Relaxed structures from a DFT study of the Rh vacancy at the 1/2⟨110⟩ 60° dislocation in Rh (Fm-3m)

They can include metastable forms and reference structures, such as a clean host or a free molecule. Learned potentials proposed many of the starting structures, and made any amorphous part.

The defect in the dipole's cell (Rh629), relaxed in PBEsol with the first 420 atoms held:
629
Lattice="40.6923 0 -0.6684 1.2043 26.2167 0.6924 0 0 8.0214" pbc="T T T"
Rh 39.639 9.877 -0.299
Rh 25.884 3.016 -0.175
Rh 21.156 3.115 -0.21
Rh 22.783 5.244 -0.15
Rh 38.204 7.618 -0.202
Rh 35.098 9.699 -0.171
Rh 36.579 11.949 -0.233
Rh 33.828 0.95 -0.06
Rh 30.61 3.037 -0.112
Rh 35.337 3.162 -0.056
Rh 27.461 5.187 -0.125
Rh 32.133 5.243 -0.098
Rh 36.815 5.379 -0.078
Rh 24.398 7.395 -0.107
Rh 29.011 7.377 -0.102
Rh 19.806 7.525 -0.113
Rh 33.62 7.463 -0.122
Rh 38.6 1.124 0.007
Rh 40.088 3.338 0.003
Rh 2.021 7.829 0.24
Rh 0.868 5.543 0.703
Rh 36.815 22.917 0.705
Rh 38.303 25.131 0.701
Rh 2.701 1.299 0.774
Rh 40.088 20.876 0.786
Rh 41.566 23.092 0.764
Rh 7.524 1.367 0.937
Rh 4.237 3.482 0.891
Rh 40.325 14.306 0.942
Rh 38.699 18.637 0.91
Rh 17.13 1.117 1.041
Rh 12.33 1.321 1.006
Rh 9.119 3.534 1.036
Rh 40.47 7.722 1.049
Rh 38.845 12.043 1.031
Rh 37.264 16.377 1.008
Rh 23.523 3.05 1.142
Rh 18.78 3.206 1.115
Rh 13.991 3.427 1.091
Rh 5.761 5.64 1.101
Rh 37.373 9.78 1.11
Rh 35.793 14.118 1.095
Rh 31.446 0.884 1.229
Rh 28.246 3.013 1.191
Rh 25.124 5.201 1.198
Rh 29.797 5.202 1.227
Rh 20.435 5.313 1.179
Rh 34.471 5.305 1.249
Rh 15.682 5.508 1.171
Rh 10.679 5.668 1.161
Rh 22.096 7.448 1.227
Rh 26.704 7.371 1.234
Rh 31.317 7.41 1.23
Rh 35.918 7.533 1.186
Rh 17.535 7.624 1.223
Rh 13.092 7.872 1.235
Rh 32.817 9.634 1.207
Rh 34.31 11.87 1.167
Rh 36.211 1.033 1.312
Rh 32.972 3.09 1.255
Rh 37.709 3.246 1.306
Rh 39.172 5.462 1.281
Rh 8.712 7.89 1.279
Rh 14.644 9.988 1.295
Rh 10.167 10.113 1.344
Rh 16.198 12.118 1.341
Rh 4.257 7.856 1.431
Rh 5.706 10.07 1.444
Rh 7.198 12.293 1.428
Rh 11.697 12.292 1.371
Rh 13.247 14.443 1.402
Rh 8.709 14.504 1.432
Rh 2.382 25.305 1.436
Rh 2.685 12.212 1.54
Rh 4.172 14.444 1.496
Rh 1.112 16.556 1.548
Rh 5.676 16.668 1.478
Rh 10.244 16.691 1.451
Rh 2.59 18.792 1.498
Rh 7.199 18.879 1.478
Rh 11.812 18.861 1.483
Rh 4.077 21.012 1.474
Rh 13.427 21.012 1.526
Rh 8.749 21.069 1.501
Rh 5.6 23.218 1.488
Rh 7.151 25.407 1.544
Rh 1.209 9.975 1.613
Rh 15.054 23.141 1.586
Rh 10.326 23.24 1.551
Rh 11.919 25.398 1.622
Rh 16.687 25.248 1.658
Rh 35.906 25.035 1.999
Rh 0.304 1.219 2.051
Rh 1.797 3.434 2.077
Rh 37.731 20.793 2.1
Rh 39.194 23.009 2.075
Rh 40.692 25.222 2.07
Rh 5.11 1.342 2.204
Rh 40.986 18.722 2.196
Rh 9.931 1.367 2.315
Rh 6.673 3.512 2.323
Rh 3.327 5.594 2.303
Rh 41.111 12.137 2.288
Rh 39.531 16.474 2.272
Rh 36.434 18.532 2.334
Rh 14.732 1.227 2.363
Rh 16.392 3.313 2.441
Rh 11.568 3.517 2.406
Rh 39.639 9.877 2.374
Rh 36.579 11.949 2.441
Rh 38.059 14.212 2.351
Rh 25.884 3.016 2.499
Rh 21.156 3.115 2.464
Rh 22.783 5.244 2.524
Rh 27.461 5.187 2.549
Rh 18.073 5.403 2.511
Rh 13.223 5.612 2.504
Rh 8.193 5.663 2.482
Rh 38.204 7.618 2.472
Rh 35.098 9.699 2.502
Rh 33.828 0.95 2.613
Rh 30.61 3.037 2.562
Rh 35.337 3.162 2.617
Rh 32.133 5.243 2.576
Rh 36.815 5.379 2.596
Rh 24.398 7.395 2.567
Rh 29.011 7.377 2.572
Rh 19.806 7.525 2.561
Rh 33.62 7.463 2.552
Rh 15.296 7.746 2.563
Rh 10.905 7.923 2.589
Rh 16.886 9.868 2.619
Rh 38.6 1.124 2.681
Rh 40.088 3.338 2.677
Rh 6.492 7.859 2.666
Rh 7.936 10.096 2.723
Rh 12.404 10.082 2.652
Rh 13.949 12.223 2.691
Rh 9.446 12.31 2.731
Rh 4.946 12.263 2.812
Rh 6.442 14.485 2.795
Rh 10.978 14.492 2.751
Rh 3.393 16.621 2.843
Rh 7.96 16.694 2.798
Rh 12.528 16.655 2.783
Rh 4.893 18.845 2.82
Rh 14.114 18.809 2.823
Rh 9.506 18.885 2.816
Rh 1.739 20.95 2.801
Rh 6.413 21.054 2.822
Rh 3.238 23.165 2.794
Rh 4.764 25.371 2.82
Rh 2.021 7.829 2.913
Rh 3.464 10.04 2.855
Rh 1.901 14.385 2.884
Rh 11.086 21.055 2.852
Rh 7.963 23.243 2.859
Rh 12.687 23.206 2.908
Rh 9.538 25.418 2.928
Rh 14.3 25.339 2.979
Rh 2.701 1.299 3.447
Rh 0.868 5.543 3.376
Rh 36.815 22.917 3.379
Rh 41.566 23.092 3.438
Rh 38.303 25.131 3.375
Rh 40.088 20.876 3.459
Rh 7.524 1.367 3.611
Rh 4.237 3.482 3.565
Rh 40.325 14.306 3.616
Rh 38.699 18.637 3.584
Rh 17.13 1.117 3.714
Rh 12.33 1.321 3.679
Rh 9.119 3.534 3.71
Rh 40.47 7.722 3.722
Rh 38.845 12.043 3.705
Rh 37.264 16.377 3.682
Rh 23.523 3.05 3.816
Rh 18.78 3.206 3.788
Rh 13.991 3.427 3.765
Rh 15.682 5.508 3.845
Rh 5.761 5.64 3.775
Rh 10.679 5.668 3.835
Rh 37.373 9.78 3.784
Rh 34.31 11.87 3.84
Rh 35.793 14.118 3.769
Rh 31.446 0.884 3.903
Rh 28.247 3.013 3.864
Rh 32.972 3.09 3.929
Rh 25.124 5.201 3.871
Rh 29.797 5.202 3.901
Rh 20.435 5.313 3.852
Rh 34.471 5.305 3.923
Rh 22.096 7.448 3.901
Rh 26.704 7.371 3.908
Rh 31.317 7.41 3.904
Rh 35.918 7.533 3.86
Rh 17.535 7.624 3.897
Rh 13.092 7.872 3.909
Rh 32.817 9.634 3.881
Rh 36.211 1.033 3.985
Rh 37.709 3.246 3.98
Rh 39.172 5.462 3.955
Rh 8.712 7.89 3.953
Rh 14.644 9.988 3.969
Rh 10.167 10.113 4.018
Rh 16.198 12.118 4.015
Rh 11.697 12.292 4.044
Rh 4.257 7.856 4.105
Rh 5.706 10.07 4.117
Rh 7.198 12.293 4.102
Rh 13.247 14.443 4.076
Rh 8.709 14.504 4.106
Rh 10.244 16.691 4.125
Rh 4.077 21.012 4.148
Rh 2.382 25.305 4.11
Rh 2.685 12.212 4.213
Rh 4.172 14.444 4.17
Rh 1.112 16.556 4.222
Rh 5.676 16.668 4.152
Rh 2.59 18.792 4.172
Rh 7.199 18.879 4.152
Rh 11.812 18.861 4.156
Rh 13.427 21.012 4.2
Rh 8.749 21.069 4.175
Rh 5.6 23.218 4.161
Rh 10.326 23.24 4.225
Rh 7.151 25.407 4.217
Rh 1.209 9.975 4.286
Rh 15.054 23.141 4.26
Rh 16.687 25.248 4.332
Rh 11.919 25.398 4.295
Rh 0.304 1.219 4.725
Rh 39.194 23.009 4.749
Rh 35.906 25.035 4.672
Rh 40.692 25.222 4.744
Rh 1.797 3.434 4.751
Rh 37.731 20.793 4.774
Rh 5.11 1.342 4.877
Rh 39.531 16.474 4.946
Rh 40.986 18.722 4.87
Rh 14.732 1.227 5.036
Rh 9.931 1.367 4.989
Rh 6.672 3.512 4.996
Rh 3.327 5.594 4.977
Rh 39.639 9.877 5.048
Rh 41.111 12.137 4.962
Rh 38.059 14.212 5.025
Rh 36.434 18.532 5.008
Rh 21.156 3.115 5.138
Rh 16.392 3.313 5.115
Rh 11.568 3.517 5.079
Rh 38.204 7.618 5.146
Rh 36.579 11.949 5.114
Rh 25.884 3.016 5.173
Rh 30.61 3.037 5.236
Rh 22.783 5.244 5.198
Rh 27.461 5.187 5.223
Rh 32.133 5.243 5.25
Rh 18.073 5.403 5.184
Rh 13.223 5.612 5.177
Rh 8.193 5.663 5.156
Rh 24.398 7.395 5.241
Rh 29.011 7.377 5.246
Rh 19.806 7.525 5.234
Rh 33.62 7.463 5.226
Rh 15.296 7.746 5.237
Rh 35.098 9.699 5.176
Rh 33.828 0.95 5.287
Rh 35.337 3.162 5.291
Rh 40.088 3.338 5.35
Rh 36.815 5.379 5.27
Rh 6.492 7.859 5.34
Rh 10.905 7.923 5.263
Rh 16.886 9.868 5.293
Rh 12.404 10.082 5.325
Rh 38.6 1.124 5.354
Rh 7.936 10.096 5.397
Rh 13.949 12.223 5.365
Rh 9.446 12.31 5.404
Rh 10.978 14.492 5.425
Rh 3.464 10.04 5.529
Rh 4.946 12.263 5.486
Rh 6.442 14.485 5.469
Rh 3.393 16.621 5.517
Rh 7.96 16.694 5.472
Rh 12.528 16.655 5.456
Rh 4.893 18.845 5.494
Rh 14.114 18.809 5.497
Rh 9.506 18.885 5.49
Rh 1.739 20.95 5.475
Rh 6.413 21.054 5.496
Rh 11.086 21.055 5.526
Rh 3.238 23.165 5.468
Rh 7.963 23.243 5.533
Rh 4.764 25.371 5.494
Rh 2.021 7.829 5.587
Rh 1.901 14.385 5.557
Rh 12.687 23.206 5.582
Rh 9.538 25.418 5.602
Rh 14.3 25.339 5.653
Rh 0.868 5.543 6.05
Rh 38.303 25.131 6.049
Rh 2.701 1.299 6.121
Rh 40.088 20.876 6.133
Rh 36.815 22.917 6.052
Rh 41.566 23.092 6.112
Rh 4.237 3.482 6.239
Rh 7.524 1.367 6.284
Rh 40.325 14.306 6.29
Rh 38.699 18.637 6.258
Rh 17.13 1.117 6.388
Rh 12.33 1.321 6.353
Rh 13.991 3.427 6.438
Rh 9.119 3.534 6.383
Rh 5.761 5.64 6.449
Rh 40.47 7.722 6.396
Rh 38.845 12.043 6.378
Rh 35.793 14.118 6.442
Rh 37.264 16.377 6.356
Rh 23.523 3.05 6.489
Rh 28.247 3.013 6.538
Rh 18.78 3.206 6.462
Rh 25.124 5.201 6.545
Rh 20.435 5.313 6.526
Rh 15.682 5.508 6.518
Rh 10.679 5.668 6.509
Rh 35.918 7.533 6.533
Rh 37.373 9.78 6.457
Rh 34.31 11.87 6.514
Rh 31.446 0.884 6.576
Rh 32.972 3.09 6.603
Rh 29.797 5.202 6.575
Rh 34.471 5.305 6.596
Rh 39.172 5.462 6.629
Rh 22.096 7.448 6.574
Rh 26.704 7.371 6.581
Rh 31.317 7.41 6.577
Rh 17.535 7.624 6.571
Rh 8.712 7.89 6.627
Rh 13.092 7.872 6.583
Rh 32.817 9.634 6.554
Rh 14.644 9.988 6.643
Rh 36.211 1.033 6.659
Rh 37.709 3.246 6.654
Rh 10.167 10.113 6.691
Rh 16.198 12.118 6.689
Rh 11.697 12.292 6.718
Rh 4.257 7.856 6.778
Rh 5.706 10.071 6.791
Rh 7.198 12.293 6.775
Rh 4.172 14.444 6.843
Rh 13.247 14.443 6.75
Rh 8.709 14.504 6.78
Rh 5.676 16.668 6.826
Rh 10.244 16.691 6.799
Rh 2.59 18.792 6.846
Rh 7.199 18.879 6.826
Rh 11.812 18.861 6.83
Rh 4.077 21.012 6.821
Rh 8.749 21.069 6.848
Rh 5.6 23.218 6.835
Rh 2.382 25.305 6.784
Rh 2.685 12.212 6.887
Rh 1.112 16.556 6.895
Rh 13.427 21.012 6.874
Rh 15.054 23.141 6.934
Rh 10.326 23.24 6.898
Rh 7.151 25.407 6.891
Rh 1.209 9.975 6.96
Rh 16.687 25.248 7.006
Rh 11.919 25.398 6.969
Rh 35.906 25.035 7.346
Rh 0.304 1.219 7.398
Rh 1.797 3.434 7.424
Rh 37.731 20.793 7.447
Rh 39.194 23.009 7.422
Rh 40.692 25.222 7.417
Rh 40.986 18.722 7.544
Rh 5.11 1.342 7.551
Rh 41.111 12.137 7.635
Rh 39.531 16.474 7.62
Rh 14.732 1.227 7.71
Rh 9.931 1.367 7.662
Rh 6.672 3.512 7.67
Rh 3.327 5.594 7.651
Rh 38.059 14.212 7.698
Rh 36.434 18.532 7.681
Rh 16.392 3.313 7.788
Rh 11.568 3.517 7.753
Rh 8.193 5.663 7.829
Rh 18.073 5.403 7.858
Rh 13.223 5.612 7.851
Rh 15.296 7.746 7.911
Rh 10.905 7.924 7.936
Rh 6.492 7.859 8.014
Rh 16.886 9.868 7.967
Rh 12.404 10.082 7.999
Rh 13.949 12.223 8.038
Rh 7.936 10.096 8.07
Rh 9.446 12.31 8.078
Rh 6.442 14.485 8.143
Rh 10.978 14.492 8.1
Rh 7.96 16.694 8.146
Rh 12.528 16.655 8.131
Rh 1.739 20.95 8.149
Rh 3.238 23.165 8.142
Rh 3.464 10.04 8.202
Rh 4.946 12.263 8.16
Rh 1.901 14.385 8.232
Rh 3.393 16.621 8.191
Rh 4.893 18.845 8.168
Rh 14.114 18.809 8.171
Rh 9.506 18.885 8.164
Rh 6.413 21.054 8.171
Rh 11.086 21.055 8.2
Rh 7.963 23.243 8.207
Rh 4.764 25.371 8.168
Rh 12.687 23.206 8.256
Rh 14.3 25.339 8.327
Rh 9.538 25.418 8.276
Rh 19.525 1.008 -0.28
Rh 29.054 0.844 -0.167
Rh 24.29 0.853 -0.242
Rh 33.525 14.044 -0.164
Rh 25.967 9.562 -0.077
Rh 30.534 9.589 -0.103
Rh 21.405 9.669 -0.067
Rh 27.503 11.746 -0.06
Rh 32.038 11.813 -0.121
Rh 29.01 13.967 -0.056
Rh 22.963 11.808 -0.026
Rh 24.517 13.956 0.003
Rh 27.391 18.381 0.053
Rh 25.506 20.514 0.205
Rh 30.442 20.615 0.284
Rh 27.069 22.7 0.341
Rh 22.218 22.825 0.291
Rh 23.88 24.922 0.38
Rh 28.676 24.877 0.442
Rh 31.968 22.771 0.494
Rh 33.506 24.954 0.605
Rh 35.337 20.71 0.68
Rh 26.669 0.833 1.124
Rh 21.913 0.909 1.076
Rh 34.176 18.427 1.139
Rh 31.262 13.996 1.235
Rh 32.736 16.218 1.193
Rh 23.683 9.598 1.266
Rh 28.251 9.563 1.252
Rh 19.139 9.759 1.275
Rh 25.232 11.755 1.295
Rh 29.767 11.775 1.253
Rh 20.701 11.898 1.321
Rh 26.764 13.949 1.306
Rh 28.256 16.172 1.316
Rh 22.266 14.034 1.358
Rh 17.772 14.259 1.384
Rh 23.819 16.165 1.395
Rh 19.346 16.396 1.429
Rh 14.815 16.592 1.443
Rh 29.679 18.396 1.361
Rh 25.317 18.292 1.493
Rh 20.98 18.517 1.462
Rh 16.429 18.732 1.491
Rh 18.136 20.852 1.543
Rh 22.966 20.63 1.552
Rh 27.99 20.579 1.573
Rh 19.817 22.943 1.612
Rh 24.641 22.708 1.653
Rh 29.524 22.734 1.732
Rh 26.275 24.876 1.741
Rh 21.478 25.027 1.693
Rh 32.87 20.657 1.762
Rh 31.094 24.908 1.852
Rh 34.407 22.818 1.977
Rh 24.29 0.851 2.432
Rh 19.525 1.007 2.394
Rh 34.996 16.283 2.437
Rh 29.056 0.844 2.508
Rh 33.524 14.045 2.509
Rh 25.967 9.563 2.597
Rh 30.534 9.59 2.57
Rh 21.404 9.666 2.607
Rh 22.964 11.81 2.647
Rh 27.497 11.766 2.613
Rh 32.038 11.813 2.553
Rh 29.01 13.971 2.618
Rh 30.49 16.189 2.601
Rh 31.908 18.4 2.627
Rh 18.447 12.005 2.667
Rh 24.518 13.951 2.678
Rh 20.02 14.145 2.71
Rh 15.516 14.364 2.73
Rh 26.054 16.113 2.702
Rh 21.582 16.273 2.758
Rh 17.091 16.506 2.776
Rh 27.501 18.349 2.768
Rh 23.144 18.379 2.819
Rh 18.743 18.638 2.827
Rh 25.52 20.559 2.914
Rh 20.53 20.747 2.882
Rh 15.776 20.941 2.872
Rh 17.429 23.05 2.937
Rh 30.425 20.609 2.957
Rh 27.083 22.704 3.021
Rh 22.217 22.823 2.964
Rh 19.079 25.14 3.011
Rh 23.886 24.909 3.055
Rh 28.68 24.881 3.118
Rh 31.963 22.766 3.168
Rh 33.504 24.952 3.279
Rh 35.34 20.71 3.353
Rh 21.913 0.91 3.749
Rh 26.669 0.832 3.798
Rh 34.175 18.43 3.808
Rh 23.682 9.598 3.94
Rh 28.25 9.564 3.923
Rh 19.139 9.759 3.949
Rh 29.767 11.775 3.925
Rh 31.262 13.996 3.909
Rh 32.735 16.219 3.865
Rh 25.233 11.754 3.971
Rh 20.7 11.897 3.993
Rh 26.766 13.938 3.995
Rh 22.266 14.033 4.034
Rh 28.265 16.163 4.005
Rh 17.771 14.26 4.058
Rh 23.819 16.164 4.079
Rh 19.346 16.397 4.109
Rh 14.815 16.592 4.116
Rh 25.329 18.267 4.095
Rh 29.681 18.402 4.087
Rh 20.985 18.525 4.19
Rh 16.428 18.732 4.161
Rh 22.961 20.63 4.224
Rh 18.14 20.853 4.214
Rh 27.981 20.572 4.251
Rh 24.652 22.697 4.336
Rh 19.819 22.945 4.285
Rh 32.882 20.662 4.437
Rh 29.516 22.73 4.407
Rh 26.274 24.872 4.417
Rh 21.479 25.027 4.365
Rh 31.091 24.906 4.526
Rh 34.411 22.821 4.651
Rh 24.29 0.852 5.105
Rh 19.525 1.008 5.068
Rh 34.996 16.283 5.11
Rh 29.051 0.841 5.181
Rh 30.534 9.589 5.244
Rh 32.038 11.813 5.226
Rh 33.524 14.045 5.182
Rh 25.966 9.562 5.271
Rh 21.404 9.668 5.282
Rh 27.502 11.746 5.291
Rh 22.964 11.808 5.319
Rh 18.449 12.008 5.342
Rh 29.01 13.964 5.296
Rh 30.493 16.186 5.279
Rh 31.935 18.399 5.297
Rh 24.517 13.953 5.353
Rh 20.021 14.149 5.383
Rh 15.515 14.363 5.404
Rh 26.035 16.148 5.394
Rh 21.597 16.285 5.435
Rh 17.087 16.504 5.45
Rh 23.279 18.399 5.545
Rh 27.39 18.389 5.509
Rh 18.708 18.636 5.503
Rh 15.778 20.941 5.545
Rh 25.419 20.446 5.621
Rh 30.44 20.613 5.631
Rh 20.518 20.752 5.557
Rh 22.22 22.827 5.637
Rh 17.43 23.05 5.61
Rh 27.051 22.682 5.695
Rh 23.881 24.922 5.727
Rh 19.08 25.14 5.684
Rh 31.967 22.77 5.841
Rh 28.671 24.873 5.792
Rh 35.341 20.711 6.027
Rh 33.506 24.954 5.953
Rh 21.913 0.912 6.423
Rh 26.668 0.832 6.472
Rh 32.738 16.217 6.541
Rh 34.18 18.427 6.485
Rh 23.683 9.598 6.614
Rh 28.251 9.559 6.598
Rh 19.14 9.761 6.622
Rh 25.233 11.761 6.645
Rh 29.768 11.772 6.6
Rh 31.263 13.994 6.583
Rh 20.706 11.909 6.668
Rh 26.763 13.942 6.665
Rh 22.269 14.037 6.707
Rh 17.772 14.261 6.732
Rh 23.837 16.164 6.744
Rh 28.251 16.174 6.672
Rh 29.681 18.403 6.735
Rh 19.352 16.4 6.779
Rh 14.812 16.592 6.79
Rh 20.984 18.526 6.833
Rh 16.42 18.732 6.837
Rh 22.954 20.629 6.905
Rh 28.005 20.582 6.927
Rh 18.138 20.853 6.889
Rh 24.635 22.705 7.005
Rh 19.818 22.946 6.959
Rh 21.48 25.027 7.04
Rh 32.884 20.662 7.11
Rh 29.527 22.734 7.081
Rh 26.27 24.874 7.089
Rh 31.095 24.909 7.2
Rh 34.413 22.821 7.325
Rh 34.997 16.282 7.785
Rh 30.491 16.188 7.949
Rh 18.449 12.007 8.014
Rh 26.022 16.172 8.026
Rh 31.935 18.398 7.965
Rh 20.022 14.149 8.058
Rh 15.515 14.363 8.078
Rh 21.597 16.283 8.099
Rh 17.087 16.504 8.123
Rh 23.254 18.381 8.12
Rh 18.709 18.636 8.172
Rh 20.518 20.752 8.231
Rh 15.777 20.941 8.22
Rh 17.431 23.05 8.285
Rh 19.08 25.14 8.359
